Relaxed surfaces of ZnTi2Fe3 (P-3m1)

Miller indices refer to the conventional cell with roughly a = 4.2 Å, c = 5.1 Å. A slab's termination, or an adsorbate's site, needn't be the most stable one. Unless it was free, the lattice is the bulk crystal's, which may come from another functional.

A (01-11) slab (12 Fe, 8 Ti and 4 Zn atoms, net moment 17.2 μB), relaxed in r2SCAN with the first 12 atoms held:
24
Lattice="4.2382 0 0 -2.1191 6.3463 0 0 0 25.2599" pbc="T T F"
Fe 2.119 4.295 10.344
Fe 2.119 0.011 10.382
Fe 0 2.073 10.42
Ti 2.119 2.189 11.837
Zn 0 4.246 11.879
Ti 2.119 6.302 11.921
Fe 2.119 0.072 13.339
Fe 0 2.134 13.376
Fe 2.119 4.196 13.414
Ti 0 4.312 14.832
Zn 0 0.022 14.874
Ti 2.119 2.078 14.916
Fe 0 2.304 7.344
Fe 2.119 4.258 7.4
Fe 0 6.074 7.399
Ti 0 0.112 8.837
Zn 2.119 2.09 8.851
Ti 0 4.166 8.966
Fe 0 2.189 16.318
Fe 2.119 4.304 16.445
Fe 0 6.24 16.469
Ti 0 0.207 17.745
Zn 2.119 2.101 17.74
Ti 0 4.015 17.817

A (01-11) slab (24 Fe, 16 Ti and 8 Zn atoms, net moment 34.4 μB), relaxed in r2SCAN:
48
Lattice="4.2382 0 0 0 12.6927 0 0 0 26.753" pbc="T T F"
Fe 0 2.775 7.287
Fe 0 5.825 7.398
Fe 2.119 4.301 7.485
Ti 0 0.204 8.854
Zn 2.119 2.152 8.863
Ti 2.119 6.474 8.929
Ti 2.119 10.358 8.948
Zn 0 8.406 8.95
Ti 0 4.181 9.153
Fe 0 10.669 10.222
Fe 2.119 12.639 10.268
Fe 0 1.971 10.421
Fe 2.119 4.366 10.417
Fe 0 6.391 10.47
Fe 2.119 8.482 10.459
Ti 2.119 2.147 11.809
Zn 0 4.226 11.931
Ti 0 8.579 11.865
Zn 2.119 10.611 11.872
Ti 0 12.607 11.892
Ti 2.119 6.338 11.971
Fe 2.119 0.055 13.306
Fe 0 2.074 13.345
Fe 2.119 4.164 13.394
Fe 0 6.45 13.359
Fe 2.119 8.54 13.408
Fe 0 10.559 13.447
Ti 0 4.276 14.782
Zn 2.119 6.387 14.822
Zn 0 0.003 14.881
Ti 2.119 2.035 14.888
Ti 0 8.467 14.944
Ti 2.119 10.7 14.861
Fe 0 2.132 16.294
Fe 2.119 4.223 16.283
Fe 0 6.248 16.336
Fe 2.119 8.643 16.332
Fe 0 10.668 16.485
Fe 2.119 12.637 16.531
Ti 2.119 6.433 17.6
Ti 0 0.255 17.805
Zn 2.119 2.207 17.803
Ti 0 4.14 17.824
Zn 0 8.462 17.89
Ti 2.119 10.41 17.899
Fe 0 6.313 19.268
Fe 2.119 4.789 19.355
Fe 2.119 7.839 19.466

A (01-12) slab (15 Fe, 10 Ti and 5 Zn atoms, net moment 21.3 μB), relaxed in r2SCAN:
30
Lattice="4.2382 0 0 0 8.9828 0 0 0 24.4648" pbc="T T F"
Fe 2.119 1.08 6.933
Ti 0 7.97 7.46
Fe 0 1.386 8.128
Zn 2.119 6.04 8.119
Ti 0 4.039 8.621
Fe 2.119 8.502 8.682
Fe 0 6.442 9.449
Ti 2.119 1.943 9.477
Fe 2.119 4.477 10.107
Zn 0 8.943 10.197
Fe 0 2.576 10.67
Ti 2.119 7.009 10.805
Fe 2.119 0.471 11.586
Ti 0 4.94 11.58
Zn 2.119 2.999 12.232
Fe 0 7.491 12.232
Ti 0 1.059 12.885
Fe 2.119 5.528 12.879
Ti 2.119 7.973 13.659
Fe 0 3.423 13.795
Zn 0 6.038 14.267
Fe 2.119 1.522 14.357
Ti 2.119 4.056 14.988
Fe 0 8.539 15.016
Ti 0 1.96 15.843
Fe 2.119 6.48 15.783
Fe 0 4.612 16.337
Zn 2.119 8.942 16.345
Ti 0 7.012 17.005
Fe 2.119 4.919 17.532

A (02-21) slab (36 Fe, 24 Ti and 12 Zn atoms, net moment 47.5 μB), relaxed in r2SCAN:
72
Lattice="8.4764 0 0 -2.1191 10.9858 0 0 0 25.0785" pbc="T T F"
Fe -0.165 9.25 7.164
Fe 4.402 9.252 7.163
Zn 6.357 10.97 7.497
Fe 2.118 10.55 7.808
Ti 2.178 1.82 7.999
Ti 6.299 1.832 7.998
Fe 6.357 8.621 8.412
Ti 0.006 4.292 8.603
Ti 4.235 4.299 8.596
Fe -0.005 10.623 8.939
Fe 4.243 10.628 8.936
Zn 6.356 6.141 9.127
Zn 2.12 6.086 9.236
Fe 4.24 1.67 9.289
Fe -0.002 1.81 9.277
Ti 0.103 8.037 9.584
Ti 4.136 8.037 9.583
Fe 2.127 3.614 9.843
Fe 6.35 3.659 9.85
Ti 2.118 10.242 10.345
Ti 6.358 10.287 10.276
Fe 4.241 5.612 10.55
Fe -0.002 5.62 10.553
Zn 2.111 1.252 10.866
Zn 6.366 1.264 10.855
Fe 6.357 7.863 10.992
Fe 2.12 7.803 11.144
Ti -0.001 3.196 11.409
Ti 4.241 3.182 11.406
Fe -0.003 9.767 11.677
Fe 4.242 9.768 11.67
Ti 2.12 5.334 11.918
Ti 6.357 5.356 11.93
Fe -0.002 0.746 12.297
Fe 4.241 0.755 12.292
Zn -0.046 7.333 12.542
Zn 4.285 7.332 12.536
Fe 2.116 2.923 12.786
Fe 6.359 2.933 12.782
Ti 6.357 9.309 13.148
Ti 2.118 9.33 13.16
Fe -0.004 4.897 13.408
Fe 4.242 4.898 13.401
Ti 2.117 0.497 13.672
Ti 6.358 0.483 13.67
Fe 2.118 6.862 13.934
Fe 6.358 6.802 14.087
Zn -0.009 2.415 14.223
Zn 4.246 2.426 14.212
Fe 4.24 9.044 14.525
Fe -0.003 9.053 14.529
Ti 2.12 4.423 14.733
Ti 6.357 4.378 14.802
Fe 0.007 0.02 15.229
Fe 4.231 0.065 15.236
Ti 0.103 6.627 15.495
Ti 4.135 6.628 15.494
Fe 6.359 1.869 15.801
Fe 2.118 2.009 15.789
Zn 2.118 8.579 15.843
Zn 6.358 8.524 15.951
Fe -0.005 4.037 16.143
Fe 4.243 4.042 16.139
Ti 0.003 10.366 16.482
Ti 4.233 10.372 16.476
Fe 6.358 6.044 16.667
Ti 0.058 1.847 17.08
Ti 4.179 1.859 17.08
Fe 2.12 4.115 17.27
Zn 6.358 3.695 17.582
Fe -0.164 5.413 17.916
Fe 4.404 5.415 17.915

A (11-22) slab (21 Fe, 14 Ti and 7 Zn atoms, net moment 27 μB), relaxed in r2SCAN:
42
Lattice="6.6908 0 0 0 7.3408 0 0 0 25.7237" pbc="T T F"
Fe 4.058 6.229 7.343
Ti 1.228 4.931 7.491
Zn 5.283 3.841 8.063
Fe 1.96 7.195 8.179
Ti 2.911 2.298 8.496
Fe 6.129 6.113 8.68
Ti 6.531 1.276 8.892
Fe 3.179 4.863 8.991
Fe 0.702 3.679 9.54
Zn 4.022 7.311 9.68
Fe 4.717 2.449 10.156
Ti 1.379 6.119 10.283
Fe 1.917 1.3 10.477
Ti 5.277 4.886 10.698
Fe 6.02 0.033 11.211
Zn 2.665 3.683 11.231
Ti 0.049 2.451 11.787
Fe 3.4 6.096 11.9
Ti 3.928 1.222 12.247
Fe 0.594 4.871 12.31
Zn 1.321 0 12.862
Fe 4.667 3.67 12.862
Fe 2.049 2.47 13.413
Ti 5.406 6.119 13.476
Fe 5.933 1.245 13.824
Ti 2.594 4.89 13.936
Zn 6.669 3.658 14.492
Fe 3.314 7.308 14.513
Ti 4.057 2.455 15.026
Fe 0.726 6.041 15.247
Ti 1.264 1.222 15.441
Fe 4.616 4.892 15.568
Zn 5.312 0.03 16.044
Fe 1.941 3.662 16.184
Fe 6.155 2.478 16.733
Ti 2.803 6.065 16.832
Fe 3.205 1.228 17.044
Ti 6.422 5.043 17.228
Fe 0.683 0.146 17.545
Zn 4.051 3.5 17.661
Ti 1.415 2.41 18.233
Fe 5.275 1.111 18.381

A (10-10) slab (18 Fe, 12 Ti and 6 Zn atoms, net moment 23.3 μB), relaxed in r2SCAN with the first 16 atoms held:
36
Lattice="4.2382 0 0 0 10.3545 0 0 0 25.7112" pbc="T T F"
Ti 0 1.653 11.02
Fe 0 4.249 11.02
Ti 0 6.83 11.02
Fe 0 9.426 11.02
Fe 2.119 0.928 12.244
Ti 2.119 3.524 12.244
Fe 2.119 6.106 12.244
Ti 2.119 8.701 12.244
Zn 0 0 13.467
Fe 0 2.589 13.467
Zn 0 5.177 13.467
Fe 0 7.766 13.467
Ti 2.119 1.653 14.691
Fe 2.119 4.249 14.691
Ti 2.119 6.83 14.691
Fe 2.119 9.426 14.691
Ti 2.119 1.334 7.566
Fe 2.119 6.614 7.695
Ti 0 3.591 8.61
Ti 0 8.745 8.602
Fe 0 0.985 8.734
Fe 0 6.175 8.74
Fe 2.119 2.532 9.674
Zn 2.119 5.118 9.826
Fe 2.119 7.72 9.756
Zn 2.119 10.291 9.852
Fe 0 6.163 15.912
Ti 0 8.706 15.871
Ti 0 3.587 15.966
Fe 0 1.018 16.14
Fe 2.119 2.478 16.993
Zn 2.119 5.169 17.033
Zn 2.119 10.294 17.103
Fe 2.119 7.762 17.164
Ti 0 6.699 18.168
Fe 0 9.256 18.176

A (11-20) slab (15 Fe, 10 Ti and 5 Zn atoms, net moment 20 μB), relaxed in r2SCAN:
30
Lattice="5.1773 0 0 0 7.3408 0 0 0 23.1764" pbc="T T F"
Zn 0 0 7.411
Fe 1.071 2.35 7.411
Ti 3.628 2.444 7.399
Ti 1.55 4.897 7.399
Fe 4.107 4.991 7.411
Fe 2.589 0 7.507
Fe 2.589 3.67 9.39
Ti 1.642 1.219 9.518
Fe 4.22 1.259 9.474
Zn 0 3.67 9.474
Fe 0.957 6.082 9.474
Ti 3.535 6.122 9.518
Zn 0 0 11.588
Fe 2.589 0 11.588
Fe 0.908 2.457 11.588
Ti 3.512 2.453 11.588
Ti 1.666 4.888 11.588
Fe 4.269 4.884 11.588
Ti 1.642 1.219 13.659
Fe 4.22 1.259 13.702
Zn 0 3.67 13.702
Fe 0.957 6.082 13.702
Ti 3.535 6.122 13.659
Fe 2.589 3.67 13.787
Fe 2.589 0 15.67
Zn 0 0 15.766
Fe 1.071 2.35 15.765
Ti 3.628 2.444 15.777
Ti 1.55 4.897 15.777
Fe 4.107 4.991 15.765

A (11-21) slab (36 Fe, 24 Ti and 12 Zn atoms, net moment 48.2 μB), relaxed in r2SCAN:
72
Lattice="6.6908 0 0 1.3632 12.2753 0 0 0 26.4671" pbc="T T F"
Zn 7.954 12.218 7.553
Fe 4.176 6.182 7.705
Fe 1.887 1.405 7.837
Ti 3.833 3.33 8.065
Ti 1.14 9.419 8.137
Fe 5.957 4.689 8.444
Fe 3.247 10.921 8.465
Ti 4.037 0.184 8.737
Ti 1.444 6.28 8.71
Fe 5.976 1.999 8.864
Fe 3.229 8.176 8.955
Zn 1.329 3.492 9.355
Zn 5.308 9.656 9.396
Fe 3.42 5.106 9.65
Fe 7.397 11.142 9.728
Ti 5.357 6.865 9.897
Ti 1.241 0.607 9.994
Fe 3.37 2.195 10.209
Fe 7.41 8.353 10.303
Ti 5.431 3.773 10.667
Ti 2.746 9.902 10.726
Fe 0.643 5.499 10.838
Fe 4.657 11.612 10.924
Zn 5.351 0.893 11.266
Zn 2.7 7.037 11.283
Fe 0.726 2.452 11.669
Fe 4.762 8.576 11.671
Ti 2.629 4.138 11.894
Ti 6.639 10.261 11.936
Fe 4.699 5.728 12.218
Fe 2.004 11.835 12.313
Ti 2.726 1.129 12.6
Ti 6.755 7.277 12.596
Fe 4.625 2.818 12.873
Fe 1.948 8.95 12.912
Zn 6.69 4.406 13.211
Zn 4.027 10.512 13.256
Fe 2.079 5.967 13.555
Fe 6.093 12.099 13.594
Ti 6.629 1.513 13.867
Ti 3.963 7.641 13.871
Fe 2.023 3.082 14.154
Fe 6.018 9.189 14.25
Ti 4.078 4.656 14.531
Ti 1.398 10.78 14.573
Fe 1.938 0.19 14.798
Fe 5.956 6.341 14.796
Zn 4.004 1.749 15.201
Zn 1.327 7.881 15.185
Fe 6.061 3.306 15.543
Fe 3.384 9.419 15.629
Ti 1.281 5.016 15.741
Ti 5.286 11.144 15.8
Fe 3.307 6.565 16.164
Fe 5.984 0.447 16.258
Ti 1.423 2.035 16.473
Ti 5.361 8.052 16.57
Fe 3.321 3.776 16.739
Fe 7.298 9.811 16.817
Zn 5.409 5.261 17.071
Zn 2.698 11.425 17.112
Fe 0.798 6.742 17.512
Fe 3.379 0.643 17.603
Ti 5.317 2.458 17.731
Ti 2.583 8.638 17.757
Fe 0.78 3.997 18.002
Fe 4.761 10.228 18.023
Ti 2.887 5.499 18.33
Ti 6.885 11.588 18.403
Fe 0.777 1.237 18.63
Fe 6.542 8.736 18.762
Zn 2.764 2.699 18.915

A (10-12) slab (15 Fe, 10 Ti and 5 Zn atoms, net moment 20.4 μB), relaxed in r2SCAN:
30
Lattice="4.2382 0 0 0 8.9828 0 0 0 23.2805" pbc="T T F"
Ti 2.119 8.886 7.343
Fe 0 4.579 7.419
Zn 2.119 5.966 7.43
Fe 0 1.412 7.529
Ti 2.119 3.034 7.478
Fe 0 7.443 7.581
Fe 2.119 1.46 9.385
Zn 0 2.986 9.546
Ti 0 5.912 9.51
Fe 2.119 7.495 9.517
Ti 0 0.022 9.614
Fe 2.119 4.471 9.552
Ti 2.119 2.931 11.574
Fe 0 4.476 11.64
Fe 0 7.432 11.578
Zn 2.119 8.967 11.64
Fe 0 1.52 11.703
Ti 2.119 6.021 11.706
Fe 2.119 4.481 13.728
Zn 0 5.966 13.734
Ti 0 8.93 13.666
Fe 2.119 1.456 13.763
Ti 0 3.039 13.771
Fe 2.119 7.492 13.896
Fe 0 1.509 15.7
Ti 2.119 5.918 15.802
Fe 0 7.54 15.751
Ti 2.119 0.066 15.938
Zn 2.119 2.986 15.851
Fe 0 4.373 15.862

A (20-21) slab (36 Fe, 24 Ti and 12 Zn atoms, net moment 49 μB), relaxed in r2SCAN:
72
Lattice="8.4764 0 0 2.1191 10.9858 0 0 0 25.0785" pbc="T T F"
Fe 2.158 6.183 7.594
Fe 6.321 6.193 7.604
Fe 8.48 2.413 7.687
Ti 2.171 0.941 8.262
Ti 6.306 0.966 8.273
Zn 8.476 4.913 8.255
Ti 2.122 8.71 8.292
Ti 6.358 8.723 8.319
Zn 4.24 4.823 8.356
Fe 2.057 3.571 8.902
Fe 6.421 3.578 8.914
Fe 4.236 7.282 8.992
Fe 8.48 7.3 9.028
Fe 8.479 0.162 9.188
Fe 4.238 0.034 9.371
Zn 8.504 9.73 9.948
Ti 4.241 2.521 9.969
Ti 8.476 2.517 10.047
Ti 2.119 6.001 9.952
Ti 6.36 6 9.955
Zn 4.216 9.718 9.992
Fe 2.154 1.207 10.696
Fe 6.329 1.202 10.737
Fe 2.116 8.477 10.668
Fe 6.364 8.484 10.688
Fe 4.242 4.926 10.92
Fe 8.474 4.947 10.896
Zn 2.109 3.639 11.683
Zn 6.367 3.637 11.697
Ti 4.237 7.387 11.67
Ti 8.479 7.388 11.674
Ti 2.123 10.896 11.673
Ti 6.357 10.885 11.742
Fe 4.247 2.388 12.443
Fe 8.464 2.364 12.519
Fe 2.116 6.091 12.541
Fe 6.36 6.095 12.538
Fe 4.23 9.799 12.636
Fe 8.489 9.823 12.56
Ti 2.119 1.302 13.336
Ti 6.353 1.291 13.406
Ti 4.239 4.8 13.408
Ti 8.474 4.799 13.404
Zn 2.11 8.55 13.381
Zn 6.367 8.547 13.396
Fe 8.479 7.24 14.183
Fe 4.235 7.26 14.159
Fe 0.028 -0.001 14.342
Fe 2.112 3.703 14.39
Fe 6.361 3.71 14.411
Fe 6.322 10.98 14.382
Ti 8.477 9.67 15.032
Zn 4.26 2.468 15.086
Zn 8.449 2.457 15.13
Ti 2.117 6.186 15.123
Ti 6.358 6.186 15.127
Ti 4.235 9.665 15.11
Fe 2.119 1.167 15.707
Fe 6.355 1.039 15.891
Fe 4.24 4.904 16.087
Fe 8.473 4.887 16.051
Fe 2.056 8.609 16.165
Fe 6.42 8.615 16.176
Zn 4.236 7.364 16.722
Ti 0.051 0.235 16.806
Ti 4.186 0.26 16.817
Ti 2.119 3.464 16.76
Ti 6.354 3.476 16.786
Zn 8.477 7.273 16.824
Fe 8.473 9.774 17.392
Fe 2.155 5.994 17.475
Fe 6.318 6.004 17.485
